Relaxed surfaces of CoTc3 (Pmm2)

Miller indices refer to the conventional cell with roughly a = 5.3 Å, b = 4.3 Å, c = 9.2 Å. A slab's termination, or an adsorbate's site, needn't be the most stable one. Unless it was free, the lattice is the bulk crystal's, which may come from another functional.

A (010) slab (12 Co and 36 Tc atoms, net moment 0.4 μB), relaxed in r2SCAN with the first 16 atoms held:
48
Lattice="5.3712 0 0 0 9.2454 0 0 0 25.1393" pbc="T T F"
Co 0 0.754 11.5
Co 2.686 0.813 11.5
Tc 1.317 3.022 11.5
Tc 4.055 3.022 11.5
Co 0 5.382 11.5
Tc 2.686 5.428 11.5
Tc 1.326 7.748 11.5
Tc 4.045 7.748 11.5
Tc 1.303 1.451 13.64
Tc 4.068 1.451 13.64
Tc 2.686 3.838 13.64
Tc 0 3.894 13.64
Tc 1.307 6.2 13.64
Tc 4.064 6.2 13.64
Co 0 8.489 13.64
Tc 2.686 8.466 13.64
Co 0 0.749 7.27
Co 2.686 0.791 7.277
Tc 1.318 3.032 7.285
Tc 4.053 3.032 7.285
Co 0 5.392 7.26
Tc 2.686 5.429 7.27
Tc 1.322 7.757 7.318
Tc 4.049 7.757 7.318
Tc 1.306 1.467 9.307
Tc 4.065 1.467 9.307
Tc 2.686 3.843 9.304
Tc 0 3.885 9.296
Tc 1.313 6.19 9.306
Tc 4.058 6.19 9.306
Co 0 8.482 9.334
Tc 2.686 8.469 9.344
Co 0 0.753 15.779
Co 2.686 0.794 15.789
Tc 1.325 3.034 15.808
Tc 4.046 3.034 15.808
Tc 1.331 7.747 15.837
Tc 4.04 7.747 15.837
Co 0 5.384 15.865
Tc 2.686 5.41 15.865
Tc 1.313 1.454 17.795
Tc 4.058 1.454 17.795
Tc 0 3.871 17.851
Tc 1.323 6.202 17.869
Tc 4.048 6.202 17.869
Co 0 8.504 17.884
Tc 2.686 8.458 17.888
Tc 2.686 3.798 17.961

A (001) slab (8 Co and 24 Tc atoms, net moment 0.1 μB), relaxed in r2SCAN with the first 16 atoms held:
32
Lattice="4.2797 0 0 0 5.3712 0 0 0 31.4208" pbc="T T F"
Co 2.14 0 11.848
Tc 2.14 2.686 11.894
Tc 0 1.307 12.666
Tc 0 4.064 12.666
Tc 2.14 1.326 14.214
Tc 2.14 4.045 14.214
Tc 0 2.686 14.932
Co 0 0 14.955
Co 2.14 0 16.465
Co 2.14 2.686 16.524
Tc 0 1.303 17.163
Tc 0 4.068 17.163
Tc 2.14 1.317 18.734
Tc 2.14 4.055 18.734
Tc 0 2.686 19.55
Tc 0 0 19.606
Co 2.14 0 7.335
Co 2.14 2.686 7.374
Tc 0 1.327 7.933
Tc 0 4.045 7.933
Tc 2.14 1.308 9.504
Tc 2.14 4.063 9.504
Tc 0 2.686 10.298
Tc 0 0 10.362
Co 2.14 0 21.105
Tc 2.14 2.686 21.172
Tc 0 1.326 21.938
Tc 0 4.045 21.938
Tc 2.14 1.36 23.451
Tc 2.14 4.011 23.451
Co 0 0 24.119
Tc 0 2.686 24.152

A (101) slab (12 Co and 36 Tc atoms, net moment 0.8 μB), relaxed in r2SCAN with the first 16 atoms held:
48
Lattice="4.2797 0 0 0 10.6924 0 0 0 26.873" pbc="T T F"
Co 0 0.654 11.884
Tc 0 3.29 11.864
Tc 0 6.024 11.87
Tc 0 8.783 11.866
Tc 2.14 7.418 12.643
Co 2.14 10.04 12.642
Tc 2.14 1.961 12.658
Tc 2.14 4.65 12.668
Tc 0 10.092 14.119
Tc 0 2.023 14.194
Tc 0 4.675 14.248
Tc 0 7.325 14.22
Tc 2.14 8.741 14.92
Co 2.14 0.646 14.994
Tc 2.14 3.327 15.009
Co 2.14 6.039 14.967
Tc 0 0.565 7.301
Tc 0 3.317 7.25
Co 0 8.648 7.322
Tc 0 6.112 7.353
Tc 2.14 4.685 8.018
Co 2.14 7.337 8.019
Tc 2.14 9.989 8.012
Tc 2.14 1.99 8.057
Tc 0 4.604 9.55
Tc 0 7.374 9.496
Tc 0 10.016 9.535
Tc 0 1.98 9.561
Tc 2.14 0.624 10.33
Co 2.14 3.332 10.304
Tc 2.14 6.03 10.254
Co 2.14 8.645 10.351
Tc 0 0.789 16.508
Co 0 3.349 16.546
Tc 0 5.985 16.541
Tc 0 8.733 16.524
Co 2.14 2.024 17.263
Tc 2.14 4.668 17.313
Tc 2.14 7.333 17.317
Tc 2.14 10.147 17.298
Tc 0 2.071 18.749
Tc 0 4.741 18.868
Tc 0 7.388 18.882
Tc 0 10.064 18.876
Tc 2.14 0.783 19.482
Co 2.14 3.316 19.487
Tc 2.14 6.013 19.545
Co 2.14 8.746 19.462

A (212) slab (24 Co and 72 Tc atoms, net moment 0.8 μB), relaxed in r2SCAN with the first 32 atoms held:
96
Lattice="10.1051 0 0 -2.8549 10.3042 0 0 0 25.0747" pbc="T T F"
Co 5.438 2.183 11.341
Tc -0.343 4.73 11.302
Tc 4.738 4.711 11.342
Co -1.042 7.34 11.343
Co 0.385 2.236 11.367
Tc 4.01 7.381 11.364
Tc -1.747 9.959 11.38
Tc 3.288 9.971 11.355
Tc 7.943 2.824 11.619
Co 3.625 0.326 11.695
Tc 8.678 0.305 11.685
Tc 2.932 2.794 11.679
Tc 2.198 5.453 11.682
Tc 7.25 5.503 11.707
Tc 1.465 8.087 11.678
Tc 6.555 8.061 11.732
Tc 6.137 3.726 13.343
Co 1.813 1.179 13.382
Co 6.865 1.231 13.408
Tc 1.113 3.706 13.383
Co 5.438 6.336 13.384
Tc 0.385 6.376 13.405
Tc -0.337 8.967 13.396
Tc 4.733 8.954 13.421
Tc 4.318 1.819 13.66
Tc 9.412 1.79 13.72
Tc 8.678 4.448 13.723
Tc 3.625 4.499 13.748
Tc 7.945 7.083 13.719
Tc 2.198 9.605 13.726
Co 7.25 9.626 13.736
Tc 2.93 7.056 13.773
Co 2.646 4.201 7.329
Tc 6.679 6.699 7.311
Co 6.357 9.4 7.295
Tc 1.319 9.45 7.33
Tc 3.271 1.645 7.397
Tc 8.254 1.651 7.442
Co 7.743 4.243 7.351
Tc 1.627 6.783 7.377
Co 0.686 2.31 7.573
Tc 5.758 2.322 7.609
Tc 5.149 4.728 7.592
Tc 0.126 4.77 7.633
Tc -0.863 7.514 7.562
Tc 4.298 7.597 7.561
Tc 3.726 10.024 7.628
Tc -1.264 10.074 7.603
Tc 3.273 5.778 9.237
Tc 9.733 0.682 9.308
Co 9.05 3.184 9.325
Tc 8.349 5.737 9.297
Co 2.572 8.346 9.33
Tc 4.732 0.639 9.357
Co 4.008 3.232 9.375
Tc 7.63 8.384 9.387
Tc 1.465 3.834 9.544
Tc 2.214 1.323 9.635
Co 7.241 1.349 9.644
Tc 6.54 3.794 9.585
Tc 0.754 6.533 9.645
Tc 5.821 6.469 9.601
Tc 0.087 9.058 9.605
Tc 5.069 9.082 9.575
Co 3.239 0.227 15.431
Co 8.288 0.167 15.424
Tc 2.523 2.717 15.467
Tc 7.604 2.683 15.462
Co 1.836 5.328 15.462
Tc 6.854 5.378 15.455
Tc 1.121 7.935 15.496
Tc 6.127 7.946 15.464
Tc 0.712 0.811 15.69
Tc 5.067 3.431 15.75
Tc 5.798 0.788 15.761
Tc 0.048 3.504 15.797
Tc 4.337 6.069 15.781
Tc -1.418 8.612 15.773
Co 3.647 8.628 15.769
Tc -0.655 6.011 15.854
Tc 4.039 1.725 17.419
Tc 9.033 1.681 17.382
Tc 3.268 4.291 17.423
Co 8.298 4.304 17.41
Tc 2.529 7.02 17.413
Tc 7.537 6.956 17.437
Co 1.796 9.475 17.371
Co 6.884 9.537 17.388
Tc 0.929 5.068 17.721
Tc 4.328 10.172 17.65
Tc -0.608 10.25 17.655
Tc 1.3 2.365 17.835
Tc 6.494 2.412 17.81
Tc 5.805 5.058 17.778
Co -0.039 7.614 17.786
Tc 5.043 7.579 17.767
